Relaxed structures: P63/mmc Ti2InN(0001) on I-42d AgInSe2(103)

8 cells of Ti2InN(0001) on 1 of AgInSe2(103), with [11-20] along [010]; the film is strained by +2.8% and +0.0% in the plane and −0.8% along its normal. The learned potential PET-MAD placed the film on the substrate, for up to three pairs of terminations. DFT then relaxed up to 6 Å on each side of the interface, with the rest of the substrate held and the rest of the film rigid, and the same atoms of each slab alone.

The interface (14 Ag, 30 In, 16 N, 28 Se and 32 Ti atoms), relaxed in r2SCAN+rVV10:
120
Lattice="6.1283 0 0 -3.0641 10.9173 0 0 0 50.4" pbc="T T F"
Se 4.337 5.29 7.366
Se 4.665 1.26 8.495
In -0.55 3.702 8.733
Se 1.607 8.097 9.572
Ag 3.538 6.032 9.655
In 2.721 10.359 9.867
Se 1.467 4.041 10.312
Ag 3.114 1.985 10.523
Se -1.316 10.679 11.274
In 0.023 8.407 11.586
Se -1.548 6.401 12.02
In 0.024 4.34 12.442
Se 4.561 2.307 12.802
Ag 0 0.203 13.249
Se 1.5 9.036 13.662
Ag 3.064 6.952 14.076
Se 1.532 4.84 14.471
In 3.064 2.783 14.902
Se 1.565 0.699 15.316
In 0 9.532 15.729
Se -1.532 7.475 16.159
Ag 0 5.363 16.555
Se 4.564 3.279 16.968
Ag 0 1.194 17.382
Se 1.532 10 17.777
In 3.064 7.943 18.208
Se 1.565 5.859 18.622
In 3.064 3.774 19.035
Se 1.532 1.718 19.466
Ag 0 10.523 19.861
Se -1.565 8.439 20.274
Ag 0 6.354 20.688
Se 4.596 4.243 21.083
In 0 2.186 21.514
Se 4.629 0.101 21.927
In 3.064 8.934 22.341
Se 1.532 6.878 22.772
Ag 3.064 4.766 23.167
Se 1.5 2.682 23.581
Ag 3.064 0.597 23.994
Se -1.532 9.403 24.39
In 0 7.346 24.82
Se 4.634 5.297 25.231
In -0.084 3.169 25.637
Se 4.516 1.112 26.103
Ag 3.273 10.158 26.557
Se 1.707 8.024 26.76
Ag 3.055 5.81 27.258
In 2.178 0.87 27.447
Se 1.722 3.537 27.472
In 1.819 7.837 29.332
Ag -2.867 10.5 29.33
Ag 0.918 5.07 29.359
Se -1.541 6.193 29.623
Se 4.861 2.411 29.736
Se 0.098 10.379 29.741
Ti 3.26 1.403 31.534
Ti 4.81 4.147 31.533
Ti 0.195 1.411 31.595
Ti 0.182 6.74 31.592
Ti 3.212 6.786 31.625
Ti -1.381 9.604 31.609
Ti 1.721 9.57 31.596
Ti 1.727 4.063 31.685
N 4.774 0.495 32.639
N 0.177 8.634 32.639
N 1.73 0.441 32.674
N 0.187 3.197 32.689
N 3.283 3.195 32.675
N -1.348 5.929 32.734
N 1.709 5.896 32.729
N 3.239 8.622 32.679
Ti 1.74 2.232 33.764
Ti 4.782 2.287 33.754
Ti 0.178 5.003 33.784
Ti 3.264 4.997 33.774
Ti 1.703 7.75 33.753
Ti -1.343 7.755 33.753
Ti -2.896 10.462 33.756
Ti 0.194 10.47 33.752
In 0.185 1.355 36.131
In 3.249 1.355 36.131
In 1.717 4.085 36.131
In 4.782 4.085 36.131
In 0.185 6.814 36.131
In 3.249 6.814 36.131
In -1.347 9.543 36.131
In 1.717 9.543 36.131
Ti 1.714 2.263 38.477
Ti 4.779 2.263 38.477
Ti 0.182 4.992 38.477
Ti 3.246 4.992 38.477
Ti -1.35 7.722 38.477
Ti 1.714 7.722 38.477
Ti -2.882 10.451 38.477
Ti 0.182 10.451 38.477
N 1.712 0.448 39.555
N 4.777 0.448 39.555
N 0.18 3.177 39.555
N 3.245 3.177 39.555
N -1.352 5.906 39.555
N 1.712 5.906 39.555
N 0.18 8.636 39.555
N 3.245 8.636 39.555
Ti 0.181 1.359 40.642
Ti 3.245 1.359 40.642
Ti 1.713 4.088 40.642
Ti 4.777 4.088 40.642
Ti 0.181 6.817 40.642
Ti 3.245 6.817 40.642
Ti -1.351 9.547 40.642
Ti 1.713 9.547 40.642
In 1.71 2.259 43.085
In 4.774 2.259 43.085
In 0.178 4.988 43.085
In 3.242 4.988 43.085
In -1.354 7.718 43.085
In 1.71 7.718 43.085
In -2.886 10.447 43.085
In 0.178 10.447 43.085

The slab of I-42d AgInSe2(103) alone (14 Ag, 14 In and 28 Se atoms), relaxed in r2SCAN+rVV10:
56
Lattice="6.1283 0 0 -3.0641 10.9173 0 0 0 38.4" pbc="T T F"
Se 4.337 5.29 7.656
Se 4.665 1.26 8.785
In -0.55 3.702 9.022
Ag 3.538 6.032 9.944
Se 1.607 8.097 9.862
In 2.721 10.359 10.157
Se 1.467 4.041 10.601
Ag 3.114 1.985 10.813
Se -1.316 10.679 11.564
In 0.023 8.407 11.876
Se -1.548 6.401 12.31
In 0.024 4.34 12.732
Se 4.561 2.307 13.092
Ag 0 0.203 13.539
Se 1.5 9.036 13.952
Ag 3.064 6.952 14.365
Se 1.532 4.84 14.761
In 3.064 2.783 15.192
Se 1.565 0.699 15.605
In 0 9.532 16.018
Se -1.532 7.475 16.449
Ag 0 5.363 16.845
Se 4.564 3.279 17.258
Ag 0 1.194 17.672
Se 1.532 10 18.067
In 3.064 7.943 18.498
Se 1.565 5.859 18.911
In 3.064 3.774 19.325
Se 1.532 1.718 19.755
Ag 0 10.523 20.151
Se -1.565 8.439 20.564
Ag 0 6.354 20.977
Se 4.596 4.243 21.373
In 0 2.186 21.804
Se 4.629 0.101 22.217
In 3.064 8.934 22.631
Se 1.532 6.878 23.061
Ag 3.064 4.766 23.457
Se 1.5 2.682 23.87
Ag 3.064 0.597 24.284
Se -1.532 9.403 24.679
In 0 7.346 25.11
Se 4.599 5.289 25.554
In 0.06 3.244 25.96
Se 4.575 1.238 26.335
Ag 2.853 9.938 26.674
Se 1.534 7.712 27.209
Ag 3.467 5.729 27.903
Se 1.56 3.747 28.018
In 3.152 1.694 28.488
Se -1.38 10.392 28.542
In -0.441 7.994 28.832
Ag -0.574 4.008 29.563
Ag -0.109 0.605 29.829
Se -1.632 6.329 30.201
Se 4.258 2.063 30.735

The strained slab of P63/mmc Ti2InN(0001) alone (16 In, 16 N and 32 Ti atoms), relaxed in r2SCAN+rVV10:
64
Lattice="6.1283 0 0 -3.0641 10.9173 0 0 0 25.6" pbc="T T F"
Ti 0.197 1.392 7.029
Ti 3.261 1.392 7.029
Ti 1.729 4.122 7.029
Ti 4.793 4.122 7.029
Ti 0.197 6.851 7.029
Ti 3.261 6.851 7.029
Ti -1.335 9.581 7.029
Ti 1.729 9.581 7.029
N 1.728 0.485 8.104
N 4.792 0.485 8.104
N 0.196 3.215 8.104
N 3.26 3.215 8.104
N -1.336 5.944 8.104
N 1.728 5.944 8.104
N 0.196 8.673 8.104
N 3.26 8.673 8.104
Ti 1.728 2.305 9.194
Ti 4.792 2.305 9.194
Ti 0.196 5.035 9.194
Ti 3.26 5.035 9.194
Ti -1.336 7.764 9.194
Ti 1.728 7.764 9.194
Ti -2.868 10.493 9.194
Ti 0.196 10.493 9.194
In 0.196 1.387 11.568
In 3.26 1.387 11.568
In 1.728 4.116 11.568
In 4.793 4.116 11.568
In 0.196 6.846 11.568
In 3.26 6.846 11.568
In -1.336 9.575 11.568
In 1.728 9.575 11.568
Ti 1.725 2.295 13.914
Ti 4.789 2.295 13.914
Ti 0.193 5.024 13.914
Ti 3.257 5.024 13.914
Ti -1.339 7.753 13.914
Ti 1.725 7.753 13.914
Ti -2.871 10.482 13.914
Ti 0.193 10.482 13.914
N 1.723 0.479 14.992
N 4.788 0.479 14.992
N 0.191 3.209 14.992
N 3.256 3.209 14.992
N -1.341 5.938 14.992
N 1.723 5.938 14.992
N 0.191 8.667 14.992
N 3.256 8.667 14.992
Ti 0.192 1.39 16.079
Ti 3.256 1.39 16.079
Ti 1.724 4.12 16.079
Ti 4.788 4.12 16.079
Ti 0.192 6.849 16.079
Ti 3.256 6.849 16.079
Ti -1.34 9.578 16.079
Ti 1.724 9.578 16.079
In 1.721 2.29 18.522
In 4.785 2.29 18.522
In 0.189 5.02 18.522
In 3.253 5.02 18.522
In -1.343 7.749 18.522
In 1.721 7.749 18.522
In -2.875 10.479 18.522
In 0.189 10.479 18.522

The interface (14 Ag, 30 In, 16 N, 28 Se and 32 Ti atoms), relaxed in r2SCAN+rVV10:
120
Lattice="6.1283 0 0 -3.0641 10.9173 0 0 0 50.4" pbc="T T F"
Se 1.17 3.888 7.538
Se -1.635 10.604 8.087
Ag 2.938 5.346 8.443
Ag 2.534 2.006 8.744
In -0.465 8.928 9.468
Se -1.389 6.514 9.706
In 0.086 4.297 9.793
Se 4.656 2.224 10.288
Ag 0.423 0.203 10.434
Se 1.53 9.177 11.076
Ag 2.867 6.953 11.605
Se 1.51 4.747 11.945
In 3.135 2.746 12.322
Se 1.565 0.699 12.763
In 0 9.532 13.177
Se -1.532 7.475 13.607
Ag 0 5.363 14.003
Se 4.564 3.279 14.416
Ag 0 1.194 14.83
Se 1.532 10 15.225
In 3.064 7.943 15.656
Se 1.565 5.859 16.069
In 3.064 3.774 16.483
Se 1.532 1.718 16.913
Ag 0 10.523 17.309
Se -1.565 8.439 17.722
Ag 0 6.354 18.136
Se 4.596 4.243 18.531
In 0 2.186 18.962
Se 4.629 0.101 19.375
In 3.064 8.934 19.789
Se 1.532 6.878 20.219
Ag 3.064 4.766 20.615
Se 1.5 2.682 21.028
Ag 3.064 0.597 21.442
Se -1.532 9.403 21.837
In 0 7.346 22.268
Se 4.629 5.262 22.681
In 0 3.177 23.095
Se 4.596 1.12 23.525
Ag 3.064 9.926 23.921
Se 1.5 7.842 24.334
Ag 3.041 5.797 24.657
Se 1.631 3.638 25.078
In 2.95 1.446 25.523
Se -1.628 10.368 26.096
In -0.013 8.36 26.468
Se -1.603 6.261 26.79
Se 4.951 1.834 27.139
Ag 0.084 4.303 27.072
In 4.391 3.318 29.191
In 3.655 6.667 29.187
Ag 4.996 0.324 29.298
Se 1.589 3.86 29.413
Se 0.455 8.168 29.525
Se 1.81 0.214 29.579
Ti 0.349 10.124 31.343
Ti 1.899 1.975 31.395
Ti 0.328 4.668 31.428
Ti 3.359 4.693 31.371
Ti 1.91 7.394 31.425
Ti -2.709 10.185 31.437
Ti -1.126 7.413 31.469
Ti 4.93 1.959 31.594
N 0.387 1.034 32.524
N 3.397 1.034 32.525
N 0.375 6.504 32.511
N -1.16 9.233 32.488
N 1.886 9.197 32.494
N 1.865 3.802 32.561
N 4.931 3.805 32.562
N 3.432 6.499 32.555
Ti 1.904 0.118 33.598
Ti 4.941 0.1 33.604
Ti 0.367 2.849 33.623
Ti 3.398 2.884 33.625
Ti -1.173 5.594 33.605
Ti 1.881 5.609 33.62
Ti 0.369 8.328 33.613
Ti 3.436 8.33 33.601
In 1.889 1.942 35.978
In 4.953 1.942 35.978
In 0.357 4.671 35.978
In 3.421 4.671 35.978
In -1.175 7.4 35.978
In 1.889 7.4 35.978
In -2.707 10.13 35.978
In 0.357 10.13 35.978
Ti 1.886 0.12 38.323
Ti 4.95 0.12 38.323
Ti 0.354 2.849 38.323
Ti 3.418 2.849 38.323
Ti -1.178 5.579 38.323
Ti 1.886 5.579 38.323
Ti 0.354 8.308 38.323
Ti 3.418 8.308 38.323
N 0.352 1.034 39.402
N 3.416 1.034 39.402
N 1.884 3.763 39.402
N 4.948 3.763 39.402
N 0.352 6.493 39.402
N 3.416 6.493 39.402
N -1.18 9.222 39.402
N 1.884 9.222 39.402
Ti 1.885 1.945 40.489
Ti 4.949 1.945 40.489
Ti 0.353 4.675 40.489
Ti 3.417 4.675 40.489
Ti -1.179 7.404 40.489
Ti 1.885 7.404 40.489
Ti -2.711 10.133 40.489
Ti 0.353 10.133 40.489
In 1.882 0.116 42.932
In 4.946 0.116 42.932
In 0.349 2.845 42.932
In 3.414 2.845 42.932
In -1.183 5.575 42.932
In 1.882 5.575 42.932
In 0.349 8.304 42.932
In 3.414 8.304 42.932

The slab of I-42d AgInSe2(103) alone (14 Ag, 14 In and 28 Se atoms), relaxed in r2SCAN+rVV10:
56
Lattice="6.1283 0 0 -3.0641 10.9173 0 0 0 38.4" pbc="T T F"
Se 1.17 3.888 7.651
Se -1.635 10.604 8.199
Ag 2.938 5.346 8.556
Ag 2.534 2.006 8.857
In -0.465 8.928 9.581
Se -1.389 6.514 9.819
In 0.086 4.297 9.905
Se 4.656 2.224 10.4
Ag 0.423 0.203 10.546
Se 1.53 9.177 11.189
Ag 2.867 6.953 11.718
Se 1.51 4.747 12.058
In 3.135 2.746 12.434
Se 1.565 0.699 12.876
In 0 9.532 13.289
Se -1.532 7.475 13.72
Ag 0 5.363 14.116
Se 4.564 3.279 14.529
Ag 0 1.194 14.942
Se 1.532 10 15.338
In 3.064 7.943 15.769
Se 1.565 5.859 16.182
In 3.064 3.774 16.595
Se 1.532 1.718 17.026
Ag 0 10.523 17.422
Se -1.565 8.439 17.835
Ag 0 6.354 18.248
Se 4.596 4.243 18.644
In 0 2.186 19.075
Se 4.629 0.101 19.488
In 3.064 8.934 19.901
Se 1.532 6.878 20.332
Ag 3.064 4.766 20.728
Se 1.5 2.682 21.141
Ag 3.064 0.597 21.554
Se -1.532 9.403 21.95
In 0 7.346 22.381
Se 4.629 5.262 22.794
In 0 3.177 23.207
Se 4.596 1.12 23.638
Ag 3.064 9.926 24.034
Se 1.5 7.842 24.447
Ag 3.08 5.755 24.928
Se 1.498 3.647 25.305
In 3.1 1.623 25.684
Se -1.532 10.476 26.089
In 0.038 8.474 26.525
Se -1.292 6.196 26.866
Ag 0.082 3.963 27.605
Se 4.548 1.921 27.808
In 2.735 6.515 28.254
Ag -2.639 10.814 28.444
Se 1.617 8.775 28.549
In 2.514 2.239 29.377
Se 1.625 4.689 29.616
Se 1.263 0.635 30.71
